Relaxed structures from a DFT study of Mo(NH2)(HF)F5 adsorbed on Mo/N-terminated β-Mo2N(001)

They can include metastable forms and reference structures, such as a clean host or a free molecule. Learned potentials proposed many of the starting structures, and made any amorphous part.

A slab (F6H3Mo73N37, net moment 0.9 μB), relaxed in rev-vdW-DF2 with the first 72 atoms held:
119
Lattice="12.0037 0 0 -3.0009 9.0027 0 0 0 27.5" pbc="T T F"
Mo 1.511 1.5 6
Mo 7.512 1.5 6
Mo -1.49 4.501 6
Mo 4.511 4.501 6
Mo 1.51 7.502 6
Mo 7.512 7.502 6
N 0.01 0 6.094
N 6.012 0 6.094
N 3.011 3.001 6.094
N 9.013 3.001 6.094
N 0.01 6.002 6.094
N 6.012 6.002 6.094
Mo 4.511 1.5 6.189
Mo 10.513 1.5 6.189
Mo 1.511 4.501 6.189
Mo 7.512 4.501 6.189
Mo -1.49 7.502 6.189
Mo 4.511 7.502 6.189
Mo 3.011 0 7.997
Mo 9.013 0 7.997
Mo 0.01 3.001 7.997
Mo 6.012 3.001 7.997
Mo 3.011 6.002 7.997
Mo 9.013 6.002 7.997
N 1.511 1.5 8.091
N 7.512 1.5 8.091
N -1.49 4.501 8.091
N 4.511 4.501 8.091
N 1.51 7.502 8.091
N 7.512 7.502 8.091
Mo 0.01 0 8.185
Mo 6.012 0 8.185
Mo 3.011 3.001 8.185
Mo 9.013 3.001 8.185
Mo 0.01 6.002 8.185
Mo 6.012 6.002 8.185
Mo 4.511 1.5 9.993
Mo 10.513 1.5 9.993
Mo 1.511 4.501 9.993
Mo 7.512 4.501 9.993
Mo -1.49 7.502 9.993
Mo 4.511 7.502 9.993
N 3.011 0 10.088
N 9.013 0 10.088
N 0.01 3.001 10.088
N 6.012 3.001 10.088
N 3.011 6.002 10.088
N 9.013 6.002 10.088
Mo 1.511 1.5 10.182
Mo 7.512 1.5 10.182
Mo -1.49 4.501 10.182
Mo 4.511 4.501 10.182
Mo 1.51 7.502 10.182
Mo 7.512 7.502 10.182
Mo 0.01 0 11.99
Mo 6.012 0 11.99
Mo 3.011 3.001 11.99
Mo 9.013 3.001 11.99
Mo 0.01 6.002 11.99
Mo 6.012 6.002 11.99
N 4.511 1.5 12.084
N 10.513 1.5 12.084
N 1.511 4.501 12.084
N 7.512 4.501 12.084
N -1.49 7.502 12.084
N 4.511 7.502 12.084
Mo 3.011 0 12.178
Mo 9.013 0 12.178
Mo 0.01 3.001 12.178
Mo 6.012 3.001 12.178
Mo 3.011 6.002 12.178
Mo 9.013 6.002 12.178
N 9.009 3.007 14.021
N 5.995 6.016 14.021
N -2.984 8.992 14.035
N 6.014 0.003 14.059
Mo 7.528 1.531 14.145
N 3.006 2.997 14.062
Mo 10.498 4.474 14.144
N 0.023 5.984 14.05
Mo 7.515 7.507 14.051
Mo 1.496 1.47 14.162
Mo 4.513 4.532 14.16
Mo 1.524 7.495 14.162
Mo 4.511 1.496 14.262
Mo 10.512 1.499 14.255
Mo 1.547 4.528 14.257
Mo 7.499 4.528 14.275
Mo -1.479 7.486 14.255
Mo 4.489 7.466 14.268
Mo 9.051 0.032 16.027
Mo 3.037 2.994 16.048
Mo 5.975 2.968 15.959
Mo 0.023 6.043 16.037
Mo 2.994 5.99 15.973
Mo 9.005 6.017 15.966
Mo 0.033 9.001 15.965
Mo 2.981 8.981 16.05
Mo 0.009 0.096 16.113
Mo 9.055 2.938 16.139
Mo -0.027 2.983 16.057
Mo 6.013 5.924 16.089
N 7.504 7.497 16.118
N 1.589 1.501 16.292
N 7.444 1.512 16.259
N -1.483 4.548 16.251
N 4.484 4.496 16.328
N 1.52 7.491 16.363
Mo 10.516 1.494 18.032
F 9.084 0.045 18.123
F 6.407 5.829 18.138
F 8.713 5.959 18.117
F 11.987 0.003 18.161
F -0.067 2.955 18.156
N 9.038 2.954 18.248
H 7.612 5.927 18.234
H 8.214 2.604 18.748
H 9.344 3.821 18.704
F 10.568 1.426 19.943

A slab (F6H3Mo73N37, net moment 1.8 μB), relaxed in rev-vdW-DF2 with the first 72 atoms held:
119
Lattice="12.0037 0 0 -3.0009 9.0027 0 0 0 27.5" pbc="T T F"
Mo 1.511 1.5 6
Mo 7.512 1.5 6
Mo -1.49 4.501 6
Mo 4.511 4.501 6
Mo 1.51 7.502 6
Mo 7.512 7.502 6
N 0.01 0 6.094
N 6.012 0 6.094
N 3.011 3.001 6.094
N 9.013 3.001 6.094
N 0.01 6.002 6.094
N 6.012 6.002 6.094
Mo 4.511 1.5 6.189
Mo 10.513 1.5 6.189
Mo 1.511 4.501 6.189
Mo 7.512 4.501 6.189
Mo -1.49 7.502 6.189
Mo 4.511 7.502 6.189
Mo 3.011 0 7.997
Mo 9.013 0 7.997
Mo 0.01 3.001 7.997
Mo 6.012 3.001 7.997
Mo 3.011 6.002 7.997
Mo 9.013 6.002 7.997
N 1.511 1.5 8.091
N 7.512 1.5 8.091
N -1.49 4.501 8.091
N 4.511 4.501 8.091
N 1.51 7.502 8.091
N 7.512 7.502 8.091
Mo 0.01 0 8.185
Mo 6.012 0 8.185
Mo 3.011 3.001 8.185
Mo 9.013 3.001 8.185
Mo 0.01 6.002 8.185
Mo 6.012 6.002 8.185
Mo 4.511 1.5 9.993
Mo 10.513 1.5 9.993
Mo 1.511 4.501 9.993
Mo 7.512 4.501 9.993
Mo -1.49 7.502 9.993
Mo 4.511 7.502 9.993
N 3.011 0 10.088
N 9.013 0 10.088
N 0.01 3.001 10.088
N 6.012 3.001 10.088
N 3.011 6.002 10.088
N 9.013 6.002 10.088
Mo 1.511 1.5 10.182
Mo 7.512 1.5 10.182
Mo -1.49 4.501 10.182
Mo 4.511 4.501 10.182
Mo 1.51 7.502 10.182
Mo 7.512 7.502 10.182
Mo 0.01 0 11.99
Mo 6.012 0 11.99
Mo 3.011 3.001 11.99
Mo 9.013 3.001 11.99
Mo 0.01 6.002 11.99
Mo 6.012 6.002 11.99
N 4.511 1.5 12.084
N 10.513 1.5 12.084
N 1.511 4.501 12.084
N 7.512 4.501 12.084
N -1.49 7.502 12.084
N 4.511 7.502 12.084
Mo 3.011 0 12.178
Mo 9.013 0 12.178
Mo 0.01 3.001 12.178
Mo 6.012 3.001 12.178
Mo 3.011 6.002 12.178
Mo 9.013 6.002 12.178
N 0.007 0.001 14.023
N 9.014 2.998 14.023
Mo 1.496 1.496 14.132
Mo 7.527 1.508 14.145
N 3.013 3.005 14.058
Mo -1.493 4.49 14.129
N 0.015 6.001 14.06
N 6.009 6.005 14.06
Mo 7.518 7.513 14.142
N 3.011 9.001 14.059
Mo 4.51 4.508 14.16
Mo 1.512 7.495 14.161
Mo 4.513 1.502 14.256
Mo 10.521 1.508 14.29
Mo 1.508 4.497 14.268
Mo 7.532 4.496 14.273
Mo -1.513 7.505 14.273
Mo 4.51 7.503 14.266
Mo 3.027 0.011 15.96
Mo 9.013 0 16.037
Mo -0.001 2.99 16.009
Mo 3.049 3.011 16.049
Mo 5.994 2.986 15.967
Mo 0.017 6.045 16.05
Mo 3.012 6.004 15.966
Mo 6.004 5.955 16.049
Mo 9.01 6.001 15.966
Mo 2.97 8.993 16.049
Mo 0.016 0.005 16.102
Mo 9.014 3.002 16.102
N 1.548 1.498 16.243
N -1.486 4.53 16.243
N 7.476 1.509 16.263
N 7.513 7.472 16.262
N 4.506 4.506 16.352
N 1.513 7.498 16.353
F 11.892 0.182 18.139
F -0.256 2.724 18.133
F 9.19 2.878 18.142
N 9.101 0.102 18.235
H 8.175 0.354 18.604
H 6.331 8.18 18.623
Mo 10.463 1.447 19.074
F 10.892 0.149 20.369
F 9.151 1.982 20.414
F -0.644 2.921 20.805
H 10.465 2.79 21.134

A slab (F6H3Mo73N37, net moment 1.8 μB), relaxed in rev-vdW-DF2 with the first 72 atoms held:
119
Lattice="12.0037 0 0 -3.0009 9.0027 0 0 0 27.5" pbc="T T F"
Mo 1.511 1.5 6
Mo 7.512 1.5 6
Mo -1.49 4.501 6
Mo 4.511 4.501 6
Mo 1.51 7.502 6
Mo 7.512 7.502 6
N 0.01 0 6.094
N 6.012 0 6.094
N 3.011 3.001 6.094
N 9.013 3.001 6.094
N 0.01 6.002 6.094
N 6.012 6.002 6.094
Mo 4.511 1.5 6.189
Mo 10.513 1.5 6.189
Mo 1.511 4.501 6.189
Mo 7.512 4.501 6.189
Mo -1.49 7.502 6.189
Mo 4.511 7.502 6.189
Mo 3.011 0 7.997
Mo 9.013 0 7.997
Mo 0.01 3.001 7.997
Mo 6.012 3.001 7.997
Mo 3.011 6.002 7.997
Mo 9.013 6.002 7.997
N 1.511 1.5 8.091
N 7.512 1.5 8.091
N -1.49 4.501 8.091
N 4.511 4.501 8.091
N 1.51 7.502 8.091
N 7.512 7.502 8.091
Mo 0.01 0 8.185
Mo 6.012 0 8.185
Mo 3.011 3.001 8.185
Mo 9.013 3.001 8.185
Mo 0.01 6.002 8.185
Mo 6.012 6.002 8.185
Mo 4.511 1.5 9.993
Mo 10.513 1.5 9.993
Mo 1.511 4.501 9.993
Mo 7.512 4.501 9.993
Mo -1.49 7.502 9.993
Mo 4.511 7.502 9.993
N 3.011 0 10.088
N 9.013 0 10.088
N 0.01 3.001 10.088
N 6.012 3.001 10.088
N 3.011 6.002 10.088
N 9.013 6.002 10.088
Mo 1.511 1.5 10.182
Mo 7.512 1.5 10.182
Mo -1.49 4.501 10.182
Mo 4.511 4.501 10.182
Mo 1.51 7.502 10.182
Mo 7.512 7.502 10.182
Mo 0.01 0 11.99
Mo 6.012 0 11.99
Mo 3.011 3.001 11.99
Mo 9.013 3.001 11.99
Mo 0.01 6.002 11.99
Mo 6.012 6.002 11.99
N 4.511 1.5 12.084
N 10.513 1.5 12.084
N 1.511 4.501 12.084
N 7.512 4.501 12.084
N -1.49 7.502 12.084
N 4.511 7.502 12.084
Mo 3.011 0 12.178
Mo 9.013 0 12.178
Mo 0.01 3.001 12.178
Mo 6.012 3.001 12.178
Mo 3.011 6.002 12.178
Mo 9.013 6.002 12.178
N 0.007 6.004 14.023
N -2.99 9 14.023
N 6.013 0.004 14.058
Mo 1.509 1.489 14.128
N 3.016 3 14.059
N 9.009 3.004 14.06
Mo -1.486 4.513 14.141
N 6.012 6 14.059
Mo 1.496 7.498 14.133
Mo 7.527 7.511 14.146
Mo 7.511 1.507 14.16
Mo 4.512 4.495 14.161
Mo 4.509 1.496 14.268
Mo 10.533 1.494 14.273
Mo 1.488 4.505 14.273
Mo 7.51 4.502 14.266
Mo -1.482 7.511 14.29
Mo 4.513 7.504 14.257
Mo 6.049 0.01 16.05
Mo 0.008 3 15.965
Mo 3.018 3.045 16.049
Mo 6.013 3.003 15.966
Mo 9.005 2.953 16.049
Mo 3.027 6.013 15.96
Mo 5.972 5.992 16.049
Mo 9.014 6.002 16.037
Mo -0.001 8.993 16.009
Mo 5.994 8.987 15.968
Mo 0.011 0.002 16.102
Mo 0.016 6.007 16.102
N 1.516 1.53 16.24
N 1.547 7.5 16.246
N -1.489 4.471 16.26
N 7.477 7.51 16.265
N 7.507 1.504 16.352
N 4.514 4.498 16.353
F -0.116 6.178 18.141
F -0.263 8.735 18.132
F -2.807 8.883 18.14
N 9.112 6.094 18.236
H 9.363 5.168 18.607
H 8.188 6.327 18.622
Mo -1.544 7.454 19.074
F -1.01 6.141 20.415
F 9.163 7.884 20.369
F -0.064 8.341 20.808
H -0.204 7.445 21.13

A slab (F6H3Mo73N37, net moment 1.8 μB), relaxed in rev-vdW-DF2 with the first 72 atoms held:
119
Lattice="12.0037 0 0 -3.0009 9.0027 0 0 0 27.5" pbc="T T F"
Mo 1.511 1.5 6
Mo 7.512 1.5 6
Mo -1.49 4.501 6
Mo 4.511 4.501 6
Mo 1.51 7.502 6
Mo 7.512 7.502 6
N 0.01 0 6.094
N 6.012 0 6.094
N 3.011 3.001 6.094
N 9.013 3.001 6.094
N 0.01 6.002 6.094
N 6.012 6.002 6.094
Mo 4.511 1.5 6.189
Mo 10.513 1.5 6.189
Mo 1.511 4.501 6.189
Mo 7.512 4.501 6.189
Mo -1.49 7.502 6.189
Mo 4.511 7.502 6.189
Mo 3.011 0 7.997
Mo 9.013 0 7.997
Mo 0.01 3.001 7.997
Mo 6.012 3.001 7.997
Mo 3.011 6.002 7.997
Mo 9.013 6.002 7.997
N 1.511 1.5 8.091
N 7.512 1.5 8.091
N -1.49 4.501 8.091
N 4.511 4.501 8.091
N 1.51 7.502 8.091
N 7.512 7.502 8.091
Mo 0.01 0 8.185
Mo 6.012 0 8.185
Mo 3.011 3.001 8.185
Mo 9.013 3.001 8.185
Mo 0.01 6.002 8.185
Mo 6.012 6.002 8.185
Mo 4.511 1.5 9.993
Mo 10.513 1.5 9.993
Mo 1.511 4.501 9.993
Mo 7.512 4.501 9.993
Mo -1.49 7.502 9.993
Mo 4.511 7.502 9.993
N 3.011 0 10.088
N 9.013 0 10.088
N 0.01 3.001 10.088
N 6.012 3.001 10.088
N 3.011 6.002 10.088
N 9.013 6.002 10.088
Mo 1.511 1.5 10.182
Mo 7.512 1.5 10.182
Mo -1.49 4.501 10.182
Mo 4.511 4.501 10.182
Mo 1.51 7.502 10.182
Mo 7.512 7.502 10.182
Mo 0.01 0 11.99
Mo 6.012 0 11.99
Mo 3.011 3.001 11.99
Mo 9.013 3.001 11.99
Mo 0.01 6.002 11.99
Mo 6.012 6.002 11.99
N 4.511 1.5 12.084
N 10.513 1.5 12.084
N 1.511 4.501 12.084
N 7.512 4.501 12.084
N -1.49 7.502 12.084
N 4.511 7.502 12.084
Mo 3.011 0 12.178
Mo 9.013 0 12.178
Mo 0.01 3.001 12.178
Mo 6.012 3.001 12.178
Mo 3.011 6.002 12.178
Mo 9.013 6.002 12.178
N 6.009 6.006 14.016
N 3.012 9.001 14.029
N 0.01 0 14.06
Mo 7.507 1.491 14.128
N 3.008 3.005 14.062
N 9.017 3 14.059
Mo 4.523 4.519 14.146
N 0.009 5.998 14.057
Mo 1.521 7.512 14.133
Mo 7.493 7.488 14.149
Mo 1.509 1.506 14.163
Mo -1.487 4.492 14.16
Mo 4.529 1.496 14.274
Mo 10.516 1.497 14.267
Mo 1.51 4.502 14.267
Mo 7.492 4.507 14.277
Mo -1.489 7.503 14.257
Mo 4.516 7.497 14.294
Mo 0.011 3 15.964
Mo 6.011 2.996 15.963
Mo 9.015 3.044 16.048
Mo -0.027 5.995 16.048
Mo 3.015 6.01 16.001
Mo 9.035 6.012 15.962
Mo -0.005 8.995 15.964
Mo 6.006 8.999 16.002
Mo 0.05 0.002 16.051
Mo 3.012 2.955 16.051
Mo 6.021 5.994 16.134
Mo 3.013 8.994 16.097
N 7.51 1.528 16.242
N 1.471 7.512 16.246
N 4.508 4.472 16.267
N 7.549 7.495 16.268
N 1.506 1.505 16.353
N -1.485 4.495 16.352
F 3.162 6.205 18.064
F 5.822 8.85 18.066
F 3.258 8.752 18.182
N 5.946 6.07 18.313
H 5.692 5.159 18.716
H 6.86 6.327 18.708
Mo 4.566 7.448 19.058
F 4.076 6.183 20.363
F 5.882 7.992 20.391
F 3.696 8.967 20.827
H 4.595 8.808 21.126

A slab (F6H3Mo73N37, net moment 2 μB), relaxed in rev-vdW-DF2 with the first 72 atoms held:
119
Lattice="12.0037 0 0 -3.0009 9.0027 0 0 0 27.5" pbc="T T F"
Mo 1.511 1.5 6
Mo 7.512 1.5 6
Mo -1.49 4.501 6
Mo 4.511 4.501 6
Mo 1.51 7.502 6
Mo 7.512 7.502 6
N 0.01 0 6.094
N 6.012 0 6.094
N 3.011 3.001 6.094
N 9.013 3.001 6.094
N 0.01 6.002 6.094
N 6.012 6.002 6.094
Mo 4.511 1.5 6.189
Mo 10.513 1.5 6.189
Mo 1.511 4.501 6.189
Mo 7.512 4.501 6.189
Mo -1.49 7.502 6.189
Mo 4.511 7.502 6.189
Mo 3.011 0 7.997
Mo 9.013 0 7.997
Mo 0.01 3.001 7.997
Mo 6.012 3.001 7.997
Mo 3.011 6.002 7.997
Mo 9.013 6.002 7.997
N 1.511 1.5 8.091
N 7.512 1.5 8.091
N -1.49 4.501 8.091
N 4.511 4.501 8.091
N 1.51 7.502 8.091
N 7.512 7.502 8.091
Mo 0.01 0 8.185
Mo 6.012 0 8.185
Mo 3.011 3.001 8.185
Mo 9.013 3.001 8.185
Mo 0.01 6.002 8.185
Mo 6.012 6.002 8.185
Mo 4.511 1.5 9.993
Mo 10.513 1.5 9.993
Mo 1.511 4.501 9.993
Mo 7.512 4.501 9.993
Mo -1.49 7.502 9.993
Mo 4.511 7.502 9.993
N 3.011 0 10.088
N 9.013 0 10.088
N 0.01 3.001 10.088
N 6.012 3.001 10.088
N 3.011 6.002 10.088
N 9.013 6.002 10.088
Mo 1.511 1.5 10.182
Mo 7.512 1.5 10.182
Mo -1.49 4.501 10.182
Mo 4.511 4.501 10.182
Mo 1.51 7.502 10.182
Mo 7.512 7.502 10.182
Mo 0.01 0 11.99
Mo 6.012 0 11.99
Mo 3.011 3.001 11.99
Mo 9.013 3.001 11.99
Mo 0.01 6.002 11.99
Mo 6.012 6.002 11.99
N 4.511 1.5 12.084
N 10.513 1.5 12.084
N 1.511 4.501 12.084
N 7.512 4.501 12.084
N -1.49 7.502 12.084
N 4.511 7.502 12.084
Mo 3.011 0 12.178
Mo 9.013 0 12.178
Mo 0.01 3.001 12.178
Mo 6.012 3.001 12.178
Mo 3.011 6.002 12.178
Mo 9.013 6.002 12.178
N 9.01 3.001 14.026
Mo -1.49 4.501 14.015
N 0.012 6.003 14.026
N 0.01 -0.001 14.062
N 6.011 0 14.073
N 3.01 3.002 14.066
N 6.014 6.001 14.065
Mo 1.516 1.49 14.162
Mo 7.526 1.52 14.168
Mo 4.511 4.502 14.168
Mo 1.493 7.486 14.169
Mo 7.504 7.514 14.161
Mo 4.51 1.497 14.268
Mo 10.504 1.508 14.281
Mo 1.5 4.507 14.274
Mo 7.521 4.491 14.275
Mo -1.478 7.496 14.283
Mo 4.515 7.508 14.266
Mo 0.013 0.003 16.05
Mo 3.016 0.025 15.977
Mo 0 3.014 15.977
Mo 5.988 2.996 15.97
Mo 3.038 6.01 15.965
Mo 9.026 5.986 16.003
Mo 6.003 8.973 15.976
Mo 6.013 -0.001 16.062
Mo 3.022 3.003 16.056
Mo 8.974 2.95 16.091
N -1.488 4.498 16.069
Mo 0.058 6.042 16.091
Mo 5.997 5.996 16.054
N 1.519 1.496 16.327
N 7.484 1.482 16.331
N 1.537 7.522 16.331
N 7.5 7.513 16.323
N 4.509 4.5 16.353
F 9.234 3.109 18.119
F -0.229 3.249 18.123
F -0.1 5.777 18.118
N 9.173 5.816 18.231
H 8.238 5.562 18.581
H 9.378 6.749 18.615
Mo -1.481 4.497 19.136
F -1.046 5.805 20.417
F 9.235 3.9 20.471
F -0.527 3.04 20.822
H 10.583 3.137 21.166
